Relaxed surfaces of FeAl3 (P42/mnm)

Miller indices refer to the conventional cell with roughly a = 6.3 Å, c = 6.3 Å. A slab's termination, or an adsorbate's site, needn't be the most stable one. Unless it was free, the lattice is the bulk crystal's, which may come from another functional.

A (111) slab (24 Al and 8 Fe atoms), relaxed in RPBE with the first 10 atoms held:
32
Lattice="8.9364 0 0 4.4682 7.7992 0 0 0 21.4645" pbc="T T F"
Fe 4.468 3.472 9.599
Al 3.074 1.436 9.863
Al 5.863 1.436 9.863
Al 8.936 4.854 10.551
Al 6.702 6.579 10.732
Al 11.17 6.579 10.732
Al 8.936 0.505 10.913
Al 3.074 3.923 11.602
Al 5.863 3.923 11.602
Fe 4.468 1.888 11.865
Al 6.791 1.342 7.146
Al 4.463 2.399 7.524
Al 10.445 6.496 8.023
Al 7.6 6.617 8.144
Fe 8.961 4.652 8.242
Al 8.981 2.229 8.571
Al 2.257 3.917 8.698
Al 6.693 3.974 8.681
Fe 7.699 0.073 8.908
Fe 1.277 0.057 8.974
Al 4.479 5.782 9.037
Al 8.947 7.376 12.427
Fe 10.214 5.303 12.491
Fe 7.699 5.286 12.557
Al 2.257 1.442 12.767
Al 6.693 1.385 12.784
Al 8.981 3.13 12.894
Fe 8.961 0.707 13.223
Al 12.068 6.541 13.321
Al 5.976 6.663 13.441
Al 4.463 2.96 13.941
Al 6.791 4.017 14.319

A (111) slab (24 Al and 8 Fe atoms), relaxed in RPBE with the first 18 atoms held:
32
Lattice="8.9364 0 0 4.4682 7.7992 0 0 0 21.4645" pbc="T T F"
Al 6.791 1.342 5.896
Al 4.463 2.399 6.274
Al 10.445 6.496 6.773
Al 7.6 6.617 6.894
Fe 8.961 4.652 6.992
Al 8.981 2.229 7.321
Al 2.257 3.917 7.448
Al 6.693 3.974 7.431
Fe 1.277 0.057 7.724
Fe 7.699 0.073 7.658
Al 4.479 5.782 7.787
Fe 4.468 3.472 8.349
Al 3.074 1.436 8.613
Al 5.863 1.436 8.613
Al 8.936 4.854 9.301
Al 6.702 6.579 9.482
Al 11.17 6.579 9.482
Al 8.936 0.505 9.663
Al 5.969 3.938 10.258
Al 3.013 3.964 10.28
Fe 4.456 1.964 10.654
Fe 10.194 5.33 11.249
Al 8.951 7.44 11.179
Fe 7.73 5.33 11.297
Al 2.256 1.475 11.528
Al 6.668 1.437 11.583
Al 8.964 3.151 11.666
Fe 8.954 0.731 11.973
Al 12.059 6.563 12.086
Al 5.972 6.687 12.181
Al 4.357 3.228 12.627
Al 6.761 4.073 13.051

A (111) slab with N added as an adsorbate (24 Al, 8 Fe and 1 N atoms), relaxed in RPBE with the first 18 atoms held:
33
Lattice="8.9364 0 0 4.4682 7.7992 0 0 0 21.4645" pbc="T T F"
Al 6.791 1.342 5.896
Al 4.463 2.399 6.274
Al 10.445 6.496 6.773
Al 7.6 6.617 6.894
Fe 8.961 4.652 6.992
Al 8.981 2.229 7.321
Al 2.257 3.917 7.448
Al 6.693 3.974 7.431
Fe 1.277 0.057 7.724
Fe 7.699 0.073 7.658
Al 4.479 5.782 7.787
Fe 4.468 3.472 8.349
Al 3.074 1.436 8.613
Al 5.863 1.436 8.613
Al 8.936 4.854 9.301
Al 6.702 6.579 9.482
Al 11.17 6.579 9.482
Al 8.936 0.505 9.663
Al 3.045 3.925 10.273
Al 5.984 3.9 10.256
Fe 4.469 1.917 10.643
Al 8.942 7.398 11.18
Fe 7.718 5.299 11.278
Fe 10.235 5.297 11.252
Al 2.268 1.458 11.489
Al 6.654 1.344 11.568
Al 8.885 3.12 11.621
Fe 8.979 0.737 11.974
Al 12.159 6.579 12.14
N 2.995 4.717 12.15
Al 6.028 6.708 12.193
Al 4.218 3.36 12.585
Al 6.691 4.06 13.02

A (111) slab with N added as an adsorbate (24 Al, 8 Fe and 1 N atoms), relaxed in RPBE with the first 18 atoms held:
33
Lattice="8.9364 0 0 4.4682 7.7992 0 0 0 21.4645" pbc="T T F"
Al 6.791 1.342 5.896
Al 4.463 2.399 6.274
Al 10.445 6.496 6.773
Al 7.6 6.617 6.894
Fe 8.961 4.652 6.992
Al 8.981 2.229 7.321
Al 2.257 3.917 7.448
Al 6.693 3.974 7.431
Fe 1.277 0.057 7.724
Fe 7.699 0.073 7.658
Al 4.479 5.782 7.787
Fe 4.468 3.472 8.349
Al 3.074 1.436 8.613
Al 5.863 1.436 8.613
Al 8.936 4.854 9.301
Al 6.702 6.579 9.482
Al 11.17 6.579 9.482
Al 8.936 0.505 9.663
Al 6.059 3.938 10.042
Al 2.933 3.949 10.064
Fe 4.496 2.121 10.83
Al 8.953 7.453 11.232
Fe 7.676 5.292 11.293
Fe 10.212 5.293 11.282
Al 2.274 1.421 11.566
Al 6.701 1.429 11.574
Al 8.955 3.208 11.812
Fe 8.95 0.797 11.967
Al 5.791 6.566 12.216
Al 12.096 6.573 12.205
Al 3.077 3.975 12.543
Al 5.829 3.964 12.511
N 4.466 5.224 12.995
